Relaxed surfaces of NiIr2Co3 (P-62m)

Miller indices refer to the conventional cell with roughly a = 4.5 Å, c = 4.2 Å. A slab's termination, or an adsorbate's site, needn't be the most stable one. Unless it was free, the lattice is the bulk crystal's, which may come from another functional.

A (0001) slab (9 Co, 6 Ir and 3 Ni atoms, net moment 23.2 μB), relaxed in r2SCAN with the first 9 atoms held:
18
Lattice="4.4827 0 0 -2.2413 3.8821 0 0 0 24.7592" pbc="T T F"
Ni 0 0 5.913
Ir 2.241 1.294 5.965
Ir 0 2.588 5.965
Co 1.445 0 7.981
Co -0.723 1.252 7.981
Co 1.519 2.63 7.981
Ni 0 0 10.086
Ir 2.241 1.294 10.086
Ir 0 2.588 10.086
Co 1.445 0 12.174
Co -0.722 1.251 12.174
Co 1.519 2.631 12.174
Ni 0 0 14.249
Ir 2.241 1.294 14.266
Ir 0 2.588 14.266
Co 1.439 0 16.313
Co -0.719 1.246 16.313
Co 1.522 2.636 16.313

A (0001) slab with H2O added as an adsorbate (27 Co, 2 H, 18 Ir, 9 Ni and 1 O atoms, net moment 69.5 μB), relaxed in r2SCAN with the first 27 atoms held:
57
Lattice="0 7.7642 0 -6.724 3.8821 0 0 0 24.7592" pbc="T T F"
Ni 0 0 5.913
Ni -2.241 3.882 5.913
Ni -4.483 7.764 5.913
Ir -2.241 1.294 5.965
Ir -4.483 2.588 5.965
Ir 0 2.588 5.965
Ir -4.483 5.176 5.965
Ir 0 5.176 5.965
Ir -2.241 6.47 5.965
Co -0.723 1.252 7.981
Co -2.964 2.63 7.981
Co -5.279 3.882 7.981
Co -0.796 3.882 7.981
Co -2.964 5.134 7.981
Co -5.205 6.513 7.981
Co -0.723 6.513 7.981
Co -3.037 7.764 7.981
Co -5.205 9.016 7.981
Ni 0 0 10.086
Ir -2.241 1.294 10.086
Ir -4.483 2.588 10.086
Ir 0 2.588 10.086
Ni -2.241 3.882 10.086
Ir -4.483 5.176 10.086
Ir 0 5.176 10.086
Ir -2.241 6.47 10.086
Ni -4.483 7.764 10.086
Co -0.721 1.249 12.173
Co -2.973 2.63 12.175
Co -5.277 3.882 12.181
Co -0.795 3.882 12.173
Co -2.973 5.134 12.175
Co -5.203 6.507 12.175
Co -0.721 6.515 12.173
Co -3.037 7.764 12.165
Co -5.203 9.021 12.175
Ni -2.242 3.882 14.24
Ni -4.481 7.764 14.232
Ir -4.487 2.597 14.29
Ir 0 2.589 14.259
Ni -6.718 3.882 14.27
Ir -4.487 5.167 14.29
Ir 0 5.176 14.259
Ir -2.245 6.472 14.252
Ir -2.245 9.056 14.252
Co -0.743 1.262 16.296
Co -2.928 2.629 16.295
Co -0.793 3.882 16.315
Co -2.928 5.135 16.295
Co -5.193 6.544 16.294
Co -0.743 6.502 16.296
Co -3.041 7.764 16.313
Co -5.193 8.984 16.294
Co -5.284 3.882 16.413
O -5.139 3.882 18.568
H -4.586 3.113 18.766
H -4.586 4.651 18.766

A (0001) slab with H2O added as an adsorbate (27 Co, 2 H, 18 Ir, 9 Ni and 1 O atoms, net moment 69.7 μB), relaxed in r2SCAN with the first 27 atoms held:
57
Lattice="0 7.7642 0 -6.724 3.8821 0 0 0 24.7592" pbc="T T F"
Co -0.719 1.246 5.947
Co -2.961 2.636 5.947
Co -5.285 3.882 5.947
Co -0.803 3.882 5.947
Co -2.961 5.128 5.947
Co -5.202 6.518 5.947
Co -0.719 6.518 5.947
Co -3.044 7.764 5.947
Co -5.202 9.01 5.947
Ni 0 0 8.01
Ir -2.241 1.294 7.993
Ir -4.483 2.588 7.993
Ir 0 2.588 7.993
Ni -2.241 3.882 8.01
Ir -4.483 5.176 7.993
Ir 0 5.176 7.993
Ir -2.241 6.47 7.993
Ni -4.483 7.764 8.01
Co -0.722 1.251 10.086
Co -2.964 2.631 10.086
Co -5.279 3.882 10.086
Co -0.797 3.882 10.086
Co -2.964 5.133 10.086
Co -5.205 6.513 10.086
Co -0.722 6.513 10.086
Co -3.038 7.764 10.086
Co -5.205 9.015 10.086
Ni 0 0 12.177
Ir -2.239 1.294 12.173
Ir -4.484 2.59 12.172
Ir -0.001 2.586 12.173
Ni -2.241 3.882 12.183
Ir -4.484 5.174 12.172
Ir -0.001 5.178 12.173
Ir -2.239 6.47 12.173
Ni -4.483 7.764 12.172
Co -0.712 1.236 14.282
Co -2.964 2.632 14.275
Co -5.297 3.882 14.281
Co -0.8 3.882 14.276
Co -2.964 5.132 14.275
Co -5.202 6.516 14.267
Co -0.712 6.528 14.282
Co -3.04 7.764 14.265
Co -5.202 9.012 14.267
Ir 0 2.597 16.28
Ni -2.242 3.882 16.337
Ir -4.477 5.182 16.278
Ir 0 5.167 16.28
Ir -2.249 6.467 16.279
Ni -4.482 7.764 16.339
Ir -2.249 9.061 16.279
Ir -4.477 10.347 16.278
Ni -6.718 3.882 16.511
O -0.062 7.764 18.691
H -0.622 0.768 18.869
H -0.622 6.997 18.869

A (0001) slab with NH3 added as an adsorbate (27 Co, 3 H, 18 Ir, 1 N and 9 Ni atoms, net moment 69.5 μB), relaxed in r2SCAN with the first 27 atoms held:
58
Lattice="0 7.7642 0 -6.724 3.8821 0 0 0 24.7592" pbc="T T F"
Ni 0 0 5.913
Ni -2.241 3.882 5.913
Ni -4.483 7.764 5.913
Ir -2.241 1.294 5.965
Ir -4.483 2.588 5.965
Ir 0 2.588 5.965
Ir -4.483 5.176 5.965
Ir 0 5.176 5.965
Ir -2.241 6.47 5.965
Co -0.723 1.252 7.981
Co -2.964 2.63 7.981
Co -5.279 3.882 7.981
Co -0.796 3.882 7.981
Co -2.964 5.134 7.981
Co -5.205 6.513 7.981
Co -0.723 6.513 7.981
Co -3.037 7.764 7.981
Co -5.205 9.016 7.981
Ni 0 0 10.086
Ir -2.241 1.294 10.086
Ir -4.483 2.588 10.086
Ir 0 2.588 10.086
Ni -2.241 3.882 10.086
Ir -4.483 5.176 10.086
Ir 0 5.176 10.086
Ir -2.241 6.47 10.086
Ni -4.483 7.764 10.086
Co -0.721 1.249 12.172
Co -2.973 2.631 12.175
Co -5.276 3.882 12.182
Co -0.795 3.882 12.173
Co -2.973 5.133 12.175
Co -5.201 6.506 12.176
Co -0.721 6.515 12.172
Co -3.038 7.764 12.163
Co -5.201 9.022 12.176
Ni -2.239 3.882 14.24
Ir -2.244 6.473 14.249
Ni -4.479 7.764 14.231
Ir -2.244 9.056 14.249
Ir -4.486 2.599 14.294
Ni -6.715 3.882 14.269
Ir -4.486 5.165 14.294
Ir -6.722 6.47 14.255
Ir -6.722 9.058 14.255
Co -0.752 1.263 16.292
Co -2.921 2.63 16.295
Co -0.78 3.882 16.316
Co -2.921 5.134 16.295
Co -5.195 6.544 16.292
Co -0.752 6.501 16.292
Co -3.042 7.764 16.318
Co -5.195 8.984 16.292
Co -5.288 3.882 16.432
N -5.189 3.882 18.516
H -4.697 3.06 18.853
H -6.121 3.882 18.917
H -4.697 4.704 18.853

A (0001) slab with NH3 added as an adsorbate (27 Co, 3 H, 18 Ir, 1 N and 9 Ni atoms, net moment 69.7 μB), relaxed in r2SCAN with the first 27 atoms held:
58
Lattice="0 7.7642 0 -6.724 3.8821 0 0 0 24.7592" pbc="T T F"
Co -0.719 1.246 5.947
Co -2.961 2.636 5.947
Co -5.285 3.882 5.947
Co -0.803 3.882 5.947
Co -2.961 5.128 5.947
Co -5.202 6.518 5.947
Co -0.719 6.518 5.947
Co -3.044 7.764 5.947
Co -5.202 9.01 5.947
Ni 0 0 8.01
Ir -2.241 1.294 7.993
Ir -4.483 2.588 7.993
Ir 0 2.588 7.993
Ni -2.241 3.882 8.01
Ir -4.483 5.176 7.993
Ir 0 5.176 7.993
Ir -2.241 6.47 7.993
Ni -4.483 7.764 8.01
Co -0.722 1.251 10.086
Co -2.964 2.631 10.086
Co -5.279 3.882 10.086
Co -0.797 3.882 10.086
Co -2.964 5.133 10.086
Co -5.205 6.513 10.086
Co -0.722 6.513 10.086
Co -3.038 7.764 10.086
Co -5.205 9.015 10.086
Ni 0 0 12.175
Ir -2.239 1.294 12.174
Ir -4.484 2.59 12.174
Ir -0.001 2.586 12.174
Ni -2.241 3.882 12.181
Ir -4.484 5.174 12.174
Ir -0.001 5.178 12.174
Ir -2.239 6.47 12.174
Ni -4.483 7.764 12.171
Co -0.71 1.23 14.282
Co -2.962 2.634 14.273
Co -5.304 3.882 14.282
Co -0.8 3.882 14.273
Co -2.962 5.13 14.273
Co -5.202 6.518 14.265
Co -0.71 6.535 14.282
Co -3.044 7.764 14.265
Co -5.202 9.01 14.265
Ni -2.241 3.882 16.336
Ir -4.475 5.182 16.276
Ir -6.722 6.48 16.276
Ir -2.25 6.467 16.276
Ni -4.483 7.764 16.34
Ir -6.722 9.049 16.276
Ir -2.25 9.062 16.276
Ir -4.475 10.346 16.276
Ni 0 0 16.594
N 0 0 18.659
H -0.476 0.824 19.01
H -5.772 3.882 19.01
H -0.476 6.94 19.01

A (0001) slab with NH3 added as an adsorbate (27 Co, 3 H, 18 Ir, 1 N and 9 Ni atoms, net moment 68.9 μB), relaxed in r2SCAN with the first 27 atoms held:
58
Lattice="0 7.7642 0 -6.724 3.8821 0 0 0 24.7592" pbc="T T F"
Co -0.719 1.246 5.947
Co -2.961 2.636 5.947
Co -5.285 3.882 5.947
Co -0.803 3.882 5.947
Co -2.961 5.128 5.947
Co -5.202 6.518 5.947
Co -0.719 6.518 5.947
Co -3.044 7.764 5.947
Co -5.202 9.01 5.947
Ni 0 0 8.01
Ir -2.241 1.294 7.993
Ir -4.483 2.588 7.993
Ir 0 2.588 7.993
Ni -2.241 3.882 8.01
Ir -4.483 5.176 7.993
Ir 0 5.176 7.993
Ir -2.241 6.47 7.993
Ni -4.483 7.764 8.01
Co -0.722 1.251 10.086
Co -2.964 2.631 10.086
Co -5.279 3.882 10.086
Co -0.797 3.882 10.086
Co -2.964 5.133 10.086
Co -5.205 6.513 10.086
Co -0.722 6.513 10.086
Co -3.038 7.764 10.086
Co -5.205 9.015 10.086
Ni -0.002 0.001 12.182
Ir -2.24 1.294 12.175
Ir -4.483 2.588 12.168
Ir 0 2.588 12.175
Ni -2.239 3.884 12.182
Ir -4.483 5.178 12.175
Ir -0.001 5.175 12.175
Ir -2.241 6.47 12.172
Ni -4.482 7.762 12.182
Co -0.713 1.28 14.286
Co -2.963 2.631 14.267
Co -5.279 3.883 14.267
Co -0.776 3.86 14.286
Co -2.958 5.136 14.273
Co -5.233 6.506 14.286
Co -0.727 6.516 14.273
Co -3.038 7.758 14.273
Co -5.206 9.015 14.267
Ir -4.482 2.588 16.286
Ni -2.256 3.889 16.322
Ir -4.469 5.167 16.28
Ir -2.241 6.471 16.293
Ni -4.468 7.774 16.322
Ir -6.723 9.074 16.281
Ir -2.254 9.052 16.28
Ni -6.722 11.629 16.322
Ir -6.723 6.47 16.377
N -6.721 6.473 18.583
H -0.494 1.774 18.919
H -0.455 3.43 18.921
H -5.764 6.449 18.919
